Relaxed structures: Pm-3m AuZn(100) on F-43m InP(110)

12 cells of AuZn(100) on 5 of InP(110), with [01-3] along [1-11]; the film is strained by +4.8% and −1.2% in the plane and −2.9% along its normal. The learned potential PET-MAD placed the film on the substrate, for up to three pairs of terminations. DFT then relaxed up to 6 Å on each side of the interface, with the rest of the substrate held and the rest of the film rigid, and the same atoms of each slab alone.

The interface (48 Au, 55 In, 55 P and 48 Zn atoms), relaxed in r2SCAN+rVV10:
206
Lattice="-8.3241 5.886 0 -4.162 -11.772 0 0 0 48" pbc="T T F"
P -6.245 -7.537 7.115
P -10.407 -1.651 7.115
P -6.245 -1.651 7.115
P -2.083 -1.651 7.115
P -6.245 4.235 7.115
In -8.327 -6.304 7.776
In -4.165 -6.304 7.776
In -8.327 -0.418 7.776
In -4.165 -0.418 7.776
In -8.327 5.468 7.776
In -6.24 -8.842 9.336
In -10.403 -2.956 9.336
In -6.24 -2.956 9.336
In -2.079 -2.956 9.336
In -6.24 2.93 9.336
P -4.16 -10.306 9.436
P -8.322 -4.42 9.436
P -4.16 -4.42 9.436
P -8.322 1.466 9.436
P -4.16 1.466 9.436
P -6.242 -7.389 11.469
In -8.322 -5.907 11.529
In -4.16 -5.907 11.529
P -10.404 -1.503 11.469
P -6.242 -1.503 11.469
P -2.08 -1.503 11.469
In -8.322 -0.021 11.529
In -4.16 -0.021 11.529
P -6.242 4.383 11.469
In -8.322 5.865 11.529
P -4.162 -10.3 13.575
In -6.243 -8.829 13.575
P -8.324 -4.414 13.575
P -4.162 -4.415 13.575
In -10.405 -2.943 13.575
In -6.243 -2.943 13.575
In -2.081 -2.943 13.575
P -8.324 1.471 13.575
P -4.162 1.471 13.575
In -6.243 2.943 13.575
P -6.243 -7.357 15.657
In -8.324 -5.886 15.657
In -4.162 -5.886 15.657
P -10.405 -1.472 15.657
P -6.243 -1.472 15.657
P -2.081 -1.472 15.657
In -8.324 0 15.657
In -4.162 0 15.657
In 0 0 15.657
P -6.243 4.414 15.657
P -4.162 -10.3 17.738
In -6.243 -8.829 17.738
P -8.324 -4.414 17.738
P -4.162 -4.415 17.738
In -10.405 -2.943 17.738
In -6.243 -2.943 17.738
In -2.081 -2.943 17.738
P -8.324 1.471 17.738
P -4.162 1.471 17.738
In -6.243 2.943 17.738
P -6.243 -7.357 19.819
In -8.324 -5.886 19.819
In -4.162 -5.886 19.819
P -10.405 -1.472 19.819
P -6.243 -1.472 19.819
P -2.081 -1.472 19.819
In -8.324 0 19.819
In -4.162 0 19.819
In 0 0 19.819
P -6.243 4.414 19.819
P -4.162 -10.3 21.9
In -6.243 -8.829 21.9
P -8.324 -4.414 21.9
P -4.162 -4.415 21.9
In -10.405 -2.943 21.9
In -6.243 -2.943 21.9
In -2.081 -2.943 21.9
P -8.324 1.471 21.9
P -4.162 1.471 21.9
In -6.243 2.943 21.9
In -4.192 -5.917 23.945
P -6.266 -7.387 23.992
In -12.467 -5.88 23.989
In -8.341 -5.904 23.971
P -10.419 -1.468 24.004
P -6.255 -1.448 23.954
P -2.073 -1.444 23.958
In -8.336 0.011 23.989
In -4.163 -0.004 23.983
P -6.244 4.387 23.999
P -4.19 -4.387 25.945
P -8.392 -4.359 26
In -6.287 -2.962 25.992
In -2.128 -2.922 26.018
P -8.339 1.55 26.035
P -4.161 -10.332 26.103
In -6.247 -8.868 26.08
In -10.465 -2.889 26.127
P -4.121 1.391 26.123
In -6.157 2.917 26.09
P -6.266 -7.292 28.039
P -6.32 -1.424 28.006
In -4.279 -5.689 28.113
In -0.034 -0.094 28.137
In -8.399 0.074 28.078
P -10.26 -7.342 28.164
In -8.21 -5.632 28.17
P -2.092 -1.688 28.219
P -10.558 -1.416 28.291
In -4.15 -0.035 28.263
Zn -5.954 2.889 29.9
Zn -1.291 -2.842 30.128
Zn -6.128 -7.913 30.223
Zn -4.917 -4.564 30.321
Zn -10.9 -2.588 30.324
Zn -6.781 -1.377 30.262
Zn -8.119 -4.059 30.43
Zn -9.257 -6.51 30.601
Zn -10.105 0.091 30.575
Au -7.814 1.229 30.558
Zn -2.493 1.171 30.617
Zn -4.098 -11.495 30.656
Zn -4.05 -1.796 30.79
Au -4.988 0.643 30.85
Au -4.706 -9.299 31.831
Au -8.137 -8.588 31.821
Au -3.944 -6.606 31.898
Au -6.819 -5.925 31.882
Au -10.325 -4.587 31.905
Au -8.815 -1.843 31.914
Au -7.418 3.929 31.855
Au -2.92 -3.852 31.976
Au -6.086 -3.059 32.053
Au -1.894 -0.988 32.059
Zn -6.679 -0.485 32.798
Zn -6.05 2.009 33.076
Zn -9.274 -6.712 33.339
Zn -2.995 1.077 33.335
Zn -12.296 -5.763 33.407
Zn -8.187 -3.992 33.432
Zn -10.079 0.038 33.367
Zn -9.146 2.832 33.444
Zn -6.088 -7.832 33.524
Zn -11.107 -2.676 33.489
Zn -4.019 -1.879 33.529
Zn -5.006 -4.835 33.61
Au -8.263 -8.78 34.848
Au -7.961 0.927 34.755
Au -7.088 3.924 34.849
Au -5.023 -9.764 34.894
Au -7.151 -5.881 34.947
Au -10.265 -4.829 34.94
Au -2.857 -3.883 34.941
Au -6.14 -2.789 34.898
Au -9.045 -1.869 34.899
Au -1.892 -0.893 34.945
Au -5.057 0.119 34.859
Au -3.972 -6.803 34.973
Zn -6.052 -7.783 36.425
Zn -9.174 -6.802 36.425
Zn -12.295 -5.821 36.425
Zn -5.012 -4.84 36.425
Zn -8.133 -3.859 36.425
Zn -11.255 -2.878 36.425
Zn -3.971 -1.897 36.425
Zn -7.093 -0.916 36.425
Zn -10.214 0.065 36.425
Zn -2.931 1.046 36.425
Zn -6.052 2.027 36.425
Zn -9.174 3.008 36.425
Au -5.008 -9.743 37.917
Au -8.129 -8.762 37.917
Au -3.967 -6.8 37.917
Au -7.089 -5.819 37.917
Au -10.21 -4.838 37.917
Au -2.927 -3.857 37.917
Au -6.048 -2.876 37.917
Au -9.17 -1.895 37.917
Au -1.886 -0.914 37.917
Au -5.008 0.067 37.917
Au -8.129 1.048 37.917
Au -7.089 3.991 37.917
Zn -6.053 -7.785 39.553
Zn -9.175 -6.804 39.553
Zn -12.296 -5.823 39.553
Zn -5.013 -4.842 39.553
Zn -8.134 -3.861 39.553
Zn -11.256 -2.88 39.553
Zn -3.972 -1.899 39.553
Zn -7.094 -0.918 39.553
Zn -10.215 0.063 39.553
Zn -2.932 1.044 39.553
Zn -6.053 2.025 39.553
Zn -9.175 3.006 39.553
Au -5.015 -9.75 40.906
Au -8.137 -8.769 40.906
Au -3.975 -6.807 40.906
Au -7.096 -5.826 40.906
Au -10.218 -4.845 40.906
Au -2.934 -3.864 40.906
Au -6.056 -2.883 40.906
Au -9.177 -1.902 40.906
Au -1.893 -0.921 40.906
Au -5.015 0.06 40.906
Au -8.137 1.041 40.906
Au -7.096 3.984 40.906

The strained slab of Pm-3m AuZn(100) alone (48 Au and 48 Zn atoms), relaxed in r2SCAN+rVV10:
96
Lattice="-8.3241 5.886 0 -4.162 -11.772 0 0 0 25.6" pbc="T T F"
Zn -8.561 -0.585 7.077
Zn -9.191 1.868 7.546
Zn -2.516 -5.928 7.703
Zn -6.622 0.876 7.791
Au -6.461 -1.725 7.904
Zn -3.95 -1.834 7.999
Zn -7.987 -3.714 8.126
Au -1.478 -1.569 8.149
Zn -2.644 0.714 8.206
Zn -2.988 -8.411 8.323
Zn -6.617 -8.109 8.254
Zn -9.36 -6.869 8.26
Zn -12.001 -5.892 8.264
Au -4.61 2.448 8.294
Zn -5.438 -4.06 8.385
Au -7.251 3.347 8.701
Au -4.672 -6.544 8.834
Au -4.919 -9.767 9.443
Au -10.081 -4.623 9.369
Au -2.973 -3.874 9.356
Au -7.283 -5.816 9.511
Au -9.091 -1.781 9.503
Au -4.845 0.01 9.606
Au -8.384 0.959 9.919
Zn -9.196 3.346 10.681
Zn -6.924 -1.089 10.84
Zn -6.006 2.176 10.804
Zn -2.265 -5.975 10.864
Zn -2.879 1.142 10.938
Zn -6.04 -7.792 10.957
Zn -9.291 -6.856 10.963
Zn -12.254 -5.84 10.979
Zn -4.978 -4.809 10.98
Zn -3.988 -1.996 10.998
Zn -8.07 -3.772 11.051
Zn -11.201 -2.798 11.073
Au -8.135 -8.737 12.438
Au -2.751 -3.835 12.43
Au -1.914 -0.891 12.431
Au -7.137 3.96 12.427
Au -5.015 -9.756 12.492
Au -4.061 -6.789 12.521
Au -7.097 -5.833 12.487
Au -10.218 -4.845 12.48
Au -6.026 -2.91 12.508
Au -9.105 -1.814 12.528
Au -5.034 0.118 12.487
Au -8.083 1.08 12.611
Zn -6.05 -7.772 14.016
Zn -9.172 -6.791 14.016
Zn -12.293 -5.81 14.016
Zn -5.01 -4.829 14.016
Zn -8.132 -3.848 14.016
Zn -11.253 -2.867 14.016
Zn -3.969 -1.886 14.016
Zn -7.091 -0.905 14.016
Zn -10.212 0.076 14.016
Zn -2.929 1.057 14.016
Zn -6.05 2.038 14.016
Zn -9.172 3.019 14.016
Au -5.006 -9.732 15.507
Au -8.127 -8.751 15.507
Au -3.965 -6.789 15.507
Au -7.087 -5.808 15.507
Au -10.209 -4.827 15.507
Au -2.925 -3.846 15.507
Au -6.046 -2.865 15.507
Au -9.168 -1.884 15.507
Au -1.885 -0.903 15.507
Au -5.006 0.078 15.507
Au -8.127 1.059 15.507
Au -7.087 4.002 15.507
Zn -6.051 -7.774 17.144
Zn -9.173 -6.793 17.144
Zn -12.294 -5.812 17.144
Zn -5.011 -4.831 17.144
Zn -8.132 -3.85 17.144
Zn -11.254 -2.869 17.144
Zn -3.97 -1.888 17.144
Zn -7.092 -0.907 17.144
Zn -10.213 0.074 17.144
Zn -2.93 1.055 17.144
Zn -6.051 2.036 17.144
Zn -9.173 3.017 17.144
Au -5.013 -9.739 18.496
Au -8.135 -8.758 18.496
Au -3.973 -6.796 18.496
Au -7.094 -5.815 18.496
Au -10.216 -4.834 18.496
Au -2.932 -3.853 18.496
Au -6.054 -2.872 18.496
Au -9.175 -1.891 18.496
Au -1.892 -0.91 18.496
Au -5.013 0.071 18.496
Au -8.135 1.052 18.496
Au -7.094 3.995 18.496

The interface (48 Au, 55 In, 55 P and 48 Zn atoms), relaxed in r2SCAN+rVV10:
206
Lattice="-8.3241 5.886 0 -4.162 -11.772 0 0 0 48" pbc="T T F"
P -6.245 -7.537 7.235
P -10.407 -1.651 7.235
P -6.245 -1.651 7.235
P -2.083 -1.651 7.235
P -6.245 4.235 7.235
In -8.327 -6.304 7.896
In -4.165 -6.304 7.896
In -8.327 -0.418 7.896
In -4.165 -0.418 7.896
In -8.327 5.468 7.896
In -6.24 -8.842 9.456
In -10.403 -2.956 9.456
In -6.24 -2.956 9.456
In -2.079 -2.956 9.456
In -6.24 2.93 9.456
P -4.16 -10.306 9.556
P -8.322 -4.42 9.556
P -4.16 -4.42 9.556
P -8.322 1.466 9.556
P -4.16 1.466 9.556
P -6.242 -7.389 11.59
In -8.322 -5.907 11.65
In -4.16 -5.907 11.65
P -10.404 -1.503 11.59
P -6.242 -1.503 11.59
P -2.08 -1.503 11.59
In -8.322 -0.021 11.65
In -4.16 -0.021 11.65
P -6.242 4.383 11.59
In -8.322 5.865 11.65
P -4.162 -10.3 13.696
In -6.243 -8.829 13.696
P -8.324 -4.414 13.696
P -4.162 -4.415 13.696
In -10.405 -2.943 13.696
In -6.243 -2.943 13.696
In -2.081 -2.943 13.696
P -8.324 1.471 13.696
P -4.162 1.471 13.696
In -6.243 2.943 13.696
P -6.243 -7.357 15.777
In -8.324 -5.886 15.777
In -4.162 -5.886 15.777
P -10.405 -1.472 15.777
P -6.243 -1.472 15.777
P -2.081 -1.472 15.777
In -8.324 0 15.777
In -4.162 0 15.777
In 0 0 15.777
P -6.243 4.414 15.777
P -4.162 -10.3 17.858
In -6.243 -8.829 17.858
P -8.324 -4.414 17.858
P -4.162 -4.415 17.858
In -10.405 -2.943 17.858
In -6.243 -2.943 17.858
In -2.081 -2.943 17.858
P -8.324 1.471 17.858
P -4.162 1.471 17.858
In -6.243 2.943 17.858
P -6.243 -7.357 19.939
In -8.324 -5.886 19.939
In -4.162 -5.886 19.939
P -10.405 -1.472 19.939
P -6.243 -1.472 19.939
P -2.081 -1.472 19.939
In -8.324 0 19.939
In -4.162 0 19.939
In 0 0 19.939
P -6.243 4.414 19.939
P -4.162 -10.3 22.02
In -6.243 -8.829 22.02
P -8.324 -4.414 22.02
P -4.162 -4.415 22.02
In -10.405 -2.943 22.02
In -6.243 -2.943 22.02
In -2.081 -2.943 22.02
P -8.324 1.471 22.02
P -4.162 1.471 22.02
In -6.243 2.943 22.02
P -6.221 -7.365 24.078
In -8.315 -5.927 24.071
In -4.154 -5.893 24.085
P -10.396 -1.479 24.115
P -6.238 -1.477 24.112
P -2.099 -1.43 24.075
In -8.311 0.006 24.117
In -4.192 0.024 24.107
P -6.244 4.4 24.131
In -8.314 5.876 24.101
P -8.247 -4.445 26.124
In -10.328 -3.028 26.147
In -2.113 -2.915 26.127
P -4.173 1.549 26.149
P -4.15 -10.329 26.211
In -6.219 -8.832 26.155
P -4.142 -4.424 26.16
In -6.218 -2.937 26.216
P -8.338 1.556 26.16
In -6.249 3.014 26.299
In -4.044 -6.072 28.078
P -6.205 -7.403 28.228
P -6.286 -1.364 28.207
In -4.197 0.089 28.21
P -10.274 -1.649 28.288
P -2.275 -1.594 28.304
In -0.245 0.065 28.319
In -8.304 0.168 28.274
P -10.273 -7.216 28.363
In -8.188 -5.665 28.351
Au -10.068 -3.39 30.033
Au -2.951 -2.906 30.234
Au -5.666 -8.523 30.277
Au -8.764 -7.912 30.37
Au -2.144 0.475 30.431
Au -8.468 2.05 30.398
Au -7.217 -4.446 30.541
Au -7.373 4.783 30.492
Au -6.212 -1.772 30.555
Au -9.666 -0.52 30.612
Au -5.201 1.081 30.58
Au -4.399 -5.467 30.662
Zn -3.914 -10.371 31.154
Zn -9.481 -5.46 31.512
Zn -3.385 -7.698 31.601
Zn -4.025 -0.896 31.749
Zn -6.539 -6.635 31.835
Zn -8.397 -2.555 31.947
Zn -1.155 -1.729 31.865
Zn -7.409 0.226 31.905
Zn -3.31 2.285 32.014
Zn -6.512 2.937 32.042
Zn -2.344 -4.593 32.101
Zn -5.157 -3.55 32.103
Au -5.211 -8.722 33.187
Au -8.68 -7.39 33.244
Au -10.554 -3.641 33.246
Au -11.555 -6.421 33.257
Au -6.305 -1.628 33.431
Au -9.652 -0.771 33.447
Au -2.168 0.29 33.377
Au -4.46 -5.778 33.534
Au -7.44 -4.633 33.481
Au -3.116 -2.573 33.526
Au -5.283 1.192 33.536
Au -8.55 2.164 33.538
Zn -4.285 -10.53 34.914
Zn -7.383 -9.468 34.869
Zn -3.318 -7.691 34.942
Zn -6.504 -6.776 34.866
Zn -9.546 -5.578 34.947
Zn -5.329 -3.652 34.939
Zn -8.484 -2.675 34.934
Zn -1.063 -1.604 34.935
Zn -6.41 3.263 34.891
Zn -2.302 -4.697 34.975
Zn -4.268 -0.719 35.007
Zn -7.467 0.204 34.952
Au -5.356 -8.581 36.459
Au -8.477 -7.601 36.459
Au -4.315 -5.638 36.459
Au -7.437 -4.657 36.459
Au -10.558 -3.676 36.459
Au -3.275 -2.696 36.459
Au -6.396 -1.715 36.459
Au -9.518 -0.733 36.459
Au -2.234 0.247 36.459
Au -5.356 1.228 36.459
Au -8.477 2.209 36.459
Au -7.437 5.153 36.459
Zn -4.312 -10.541 37.924
Zn -3.272 -7.598 37.924
Zn -6.393 -6.617 37.924
Zn -9.515 -5.636 37.924
Zn -2.231 -4.655 37.924
Zn -5.353 -3.674 37.924
Zn -8.474 -2.693 37.924
Zn -1.191 -1.712 37.924
Zn -4.312 -0.731 37.924
Zn -7.434 0.25 37.924
Zn -3.272 2.212 37.924
Zn -6.393 3.193 37.924
Au -5.356 -8.582 39.521
Au -8.478 -7.601 39.521
Au -4.315 -5.639 39.521
Au -7.437 -4.658 39.521
Au -10.559 -3.677 39.521
Au -3.275 -2.696 39.521
Au -6.396 -1.715 39.521
Au -9.518 -0.734 39.521
Au -2.234 0.247 39.521
Au -5.356 1.228 39.521
Au -8.478 2.209 39.521
Au -7.437 5.152 39.521
Zn -4.316 -10.543 40.799
Zn -3.276 -7.6 40.799
Zn -6.398 -6.619 40.799
Zn -9.519 -5.638 40.799
Zn -2.235 -4.657 40.799
Zn -5.357 -3.675 40.799
Zn -8.479 -2.694 40.799
Zn -1.195 -1.714 40.799
Zn -4.316 -0.733 40.799
Zn -7.438 0.249 40.799
Zn -3.276 2.21 40.799
Zn -6.398 3.192 40.799

The strained slab of Pm-3m AuZn(100) alone (48 Au and 48 Zn atoms), relaxed in r2SCAN+rVV10:
96
Lattice="-8.3241 5.886 0 -4.162 -11.772 0 0 0 24" pbc="T T F"
Au -6.043 0.916 6.748
Au -10.972 -6.277 6.78
Au -4.923 -5.937 6.842
Au -10.089 -3.641 6.831
Au -8.368 -7.292 6.857
Au -6.646 -1.803 6.872
Au -9.373 -0.927 6.853
Au -5.83 -8.633 7.012
Au -7.348 -4.546 6.959
Au -2.127 0.307 7.032
Au -8.686 1.878 6.959
Au -2.75 -2.503 7.062
Zn -2.666 -4.992 7.717
Zn -3.914 2.045 7.707
Zn -3.371 -7.738 7.864
Zn -5.035 -3.545 7.91
Zn -6.412 3.185 7.904
Zn -8.853 4.336 7.862
Zn -4.112 -10.379 7.955
Zn -4.401 -0.73 7.95
Zn -6.557 -6.701 8.647
Zn -9.27 -5.502 8.587
Zn -8.433 -2.669 8.599
Zn -7.631 0.129 8.604
Au -8.689 -7.823 9.847
Au -9.846 -0.708 9.83
Au -8.426 2.389 9.846
Au -5.205 -8.666 9.878
Au -4.261 -5.554 9.867
Au -10.705 -3.65 9.909
Au -3.275 -2.625 9.875
Au -6.159 -1.693 9.891
Au -2.291 0.277 9.87
Au -5.324 1.173 9.856
Au -7.342 5.18 9.88
Au -7.146 -4.514 9.981
Zn -6.408 -6.685 11.34
Zn -2.162 -4.561 11.339
Zn -8.489 -2.622 11.343
Zn -1.188 -1.654 11.332
Zn -7.503 0.248 11.321
Zn -4.345 -10.615 11.4
Zn -9.42 -5.602 11.352
Zn -4.251 -0.684 11.435
Zn -3.209 2.253 11.351
Zn -6.426 3.152 11.442
Zn -3.309 -7.571 11.461
Zn -5.236 -3.635 11.472
Au -5.333 -8.563 12.91
Au -8.455 -7.582 12.91
Au -4.293 -5.62 12.91
Au -7.414 -4.639 12.91
Au -10.536 -3.658 12.91
Au -3.252 -2.677 12.91
Au -6.374 -1.696 12.91
Au -9.495 -0.715 12.91
Au -2.212 0.266 12.91
Au -5.333 1.247 12.91
Au -8.455 2.228 12.91
Au -7.414 5.171 12.91
Zn -4.29 -10.523 14.375
Zn -3.249 -7.58 14.375
Zn -6.371 -6.599 14.375
Zn -9.492 -5.618 14.375
Zn -2.209 -4.637 14.375
Zn -5.33 -3.656 14.375
Zn -8.452 -2.675 14.375
Zn -1.168 -1.694 14.375
Zn -4.29 -0.713 14.375
Zn -7.411 0.268 14.375
Zn -3.249 2.23 14.375
Zn -6.371 3.211 14.375
Au -5.334 -8.564 15.972
Au -8.455 -7.583 15.972
Au -4.293 -5.621 15.972
Au -7.415 -4.64 15.972
Au -10.536 -3.659 15.972
Au -3.253 -2.678 15.972
Au -6.374 -1.697 15.972
Au -9.496 -0.716 15.972
Au -2.212 0.265 15.972
Au -5.334 1.246 15.972
Au -8.455 2.227 15.972
Au -7.415 5.17 15.972
Zn -4.294 -10.524 17.25
Zn -3.254 -7.581 17.25
Zn -6.375 -6.6 17.25
Zn -9.497 -5.619 17.25
Zn -2.213 -4.638 17.25
Zn -5.335 -3.657 17.25
Zn -8.456 -2.676 17.25
Zn -1.173 -1.695 17.25
Zn -4.294 -0.714 17.25
Zn -7.416 0.267 17.25
Zn -3.254 2.229 17.25
Zn -6.375 3.21 17.25
